Relaxed structures from a DFT study of atomic Ti adsorbed on Si/Ti-terminated Ti5Si3(0001)

They can include metastable forms and reference structures, such as a clean host or a free molecule. Learned potentials proposed many of the starting structures, and made any amorphous part.

A slab (Si36Ti55, net moment 5.5 μB), relaxed in rev-vdW-DF2 with the first 48 atoms held:
91
Lattice="12.894 0 0 -6.447 11.1665 0 0 0 22.5" pbc="T T F"
Si 6.447 0.807 6
Si 2.525 1.458 6
Si 10.369 1.458 6
Ti 0 1.858 6
Ti 4.838 2.793 6
Ti 8.056 2.793 6
Si 0 4.529 6
Si 3.922 5.18 6
Si 8.972 5.18 6
Ti 6.447 5.58 6
Ti -1.609 6.515 6
Ti 1.609 6.515 6
Si 6.447 8.251 6
Si -2.525 8.902 6
Si 2.525 8.902 6
Ti 0 9.303 6
Ti -4.838 10.237 6
Ti 4.838 10.237 6
Ti 4.298 0 7.276
Ti 8.596 0 7.276
Ti -2.149 3.722 7.276
Ti 2.149 3.722 7.276
Ti -4.298 7.444 7.276
Ti 4.298 7.444 7.276
Ti 1.609 0.929 8.552
Ti 11.285 0.929 8.552
Ti 6.447 1.864 8.552
Si 3.922 2.264 8.552
Si 8.972 2.264 8.552
Si 0 2.915 8.552
Ti 4.838 4.651 8.552
Ti 8.056 4.651 8.552
Ti 0 5.586 8.552
Si -2.525 5.987 8.552
Si 2.525 5.987 8.552
Si 6.447 6.637 8.552
Ti -1.609 8.373 8.552
Ti 1.609 8.373 8.552
Ti 6.447 9.308 8.552
Si -3.922 9.709 8.552
Si 3.922 9.709 8.552
Si 0 10.36 8.552
Ti 4.298 0 9.829
Ti 8.596 0 9.829
Ti -2.149 3.722 9.829
Ti 2.149 3.722 9.829
Ti -4.298 7.444 9.829
Ti 4.298 7.444 9.829
Si 6.448 0.77 11.099
Si 2.543 1.451 11.071
Si 10.336 1.475 11.099
Ti -0.006 1.848 11.108
Ti 4.849 2.793 11.108
Ti 8.028 2.81 11.081
Si -0.015 4.516 11.071
Si 3.918 5.199 11.071
Si 9.01 5.197 11.1
Ti 6.46 5.545 11.082
Ti -1.586 6.544 11.083
Ti 1.603 6.525 11.107
Si 6.443 8.209 11.1
Si -2.56 8.927 11.1
Si 2.556 8.921 11.099
Ti -0.001 9.269 11.082
Ti -4.875 10.244 11.082
Ti 4.866 10.253 11.082
Ti 2.149 3.722 12.396
Ti 4.291 0.01 12.54
Ti -2.137 3.723 12.54
Ti -4.298 7.444 12.542
Ti 4.293 7.433 12.54
Ti 2.148 11.165 12.545
Ti 1.628 0.945 13.467
Ti 11.291 0.907 13.465
Ti 6.463 1.879 13.465
Ti 4.813 4.659 13.468
Ti 8.072 4.654 13.475
Ti 0.005 5.562 13.468
Ti -1.621 8.385 13.475
Ti 1.587 8.378 13.465
Ti 6.442 9.29 13.476
Si 3.938 2.276 13.737
Si 8.956 2.279 13.668
Si 0.002 2.896 13.737
Si -2.494 6.002 13.67
Si 2.507 5.994 13.737
Si 6.445 6.602 13.669
Si -3.952 9.728 13.669
Si 3.944 9.714 13.67
Si -0.006 10.337 13.671
Ti 2.149 3.722 14.887

A slab (Si36Ti55, net moment 4.2 μB), relaxed in rev-vdW-DF2 with the first 48 atoms held:
91
Lattice="12.894 0 0 -6.447 11.1665 0 0 0 22.5" pbc="T T F"
Si 6.447 0.807 6
Si 2.525 1.458 6
Si 10.369 1.458 6
Ti 0 1.858 6
Ti 4.838 2.793 6
Ti 8.056 2.793 6
Si 0 4.529 6
Si 3.922 5.18 6
Si 8.972 5.18 6
Ti 6.447 5.58 6
Ti -1.609 6.515 6
Ti 1.609 6.515 6
Si 6.447 8.251 6
Si -2.525 8.902 6
Si 2.525 8.902 6
Ti 0 9.303 6
Ti -4.838 10.237 6
Ti 4.838 10.237 6
Ti 4.298 0 7.276
Ti 8.596 0 7.276
Ti -2.149 3.722 7.276
Ti 2.149 3.722 7.276
Ti -4.298 7.444 7.276
Ti 4.298 7.444 7.276
Ti 1.609 0.929 8.552
Ti 11.285 0.929 8.552
Ti 6.447 1.864 8.552
Si 3.922 2.264 8.552
Si 8.972 2.264 8.552
Si 0 2.915 8.552
Ti 4.838 4.651 8.552
Ti 8.056 4.651 8.552
Ti 0 5.586 8.552
Si -2.525 5.987 8.552
Si 2.525 5.987 8.552
Si 6.447 6.637 8.552
Ti -1.609 8.373 8.552
Ti 1.609 8.373 8.552
Ti 6.447 9.308 8.552
Si -3.922 9.709 8.552
Si 3.922 9.709 8.552
Si 0 10.36 8.552
Ti 4.298 0 9.829
Ti 8.596 0 9.829
Ti -2.149 3.722 9.829
Ti 2.149 3.722 9.829
Ti -4.298 7.444 9.829
Ti 4.298 7.444 9.829
Ti 0 1.834 11.046
Ti -4.858 10.249 11.045
Si 6.449 0.766 11.106
Si 2.553 1.474 11.094
Si 10.337 1.476 11.078
Ti 4.864 2.808 11.081
Ti 8.029 2.806 11.075
Si 0 4.499 11.099
Si 3.887 5.202 11.107
Si 8.999 5.196 11.095
Ti 6.444 5.551 11.077
Ti -1.58 6.532 11.085
Ti 1.574 6.533 11.082
Si 6.447 8.215 11.076
Si -2.552 8.917 11.099
Si 2.546 8.914 11.089
Ti -0.002 9.264 11.083
Ti 4.858 10.249 11.059
Ti -2.132 3.734 12.546
Ti -4.281 7.452 12.545
Ti 2.127 3.722 12.552
Ti 4.282 7.487 12.553
Ti -2.158 11.148 12.551
Ti 2.177 11.129 12.553
Ti 1.53 0.882 13.44
Ti 11.328 0.921 13.421
Ti 6.462 9.351 13.419
Ti 6.444 1.852 13.471
Ti 4.825 4.654 13.471
Ti 8.061 4.654 13.466
Ti 0.002 5.581 13.467
Ti -1.613 8.378 13.467
Ti 1.624 8.382 13.468
Si 8.938 2.281 13.649
Si 3.948 2.279 13.662
Si -0.004 2.884 13.735
Si -2.493 6.006 13.687
Si 2.501 6.006 13.668
Si 6.444 6.599 13.652
Si -3.949 9.72 13.733
Si 0.004 10.329 13.671
Si 3.992 9.748 13.802
Ti 6.311 11.084 15.344
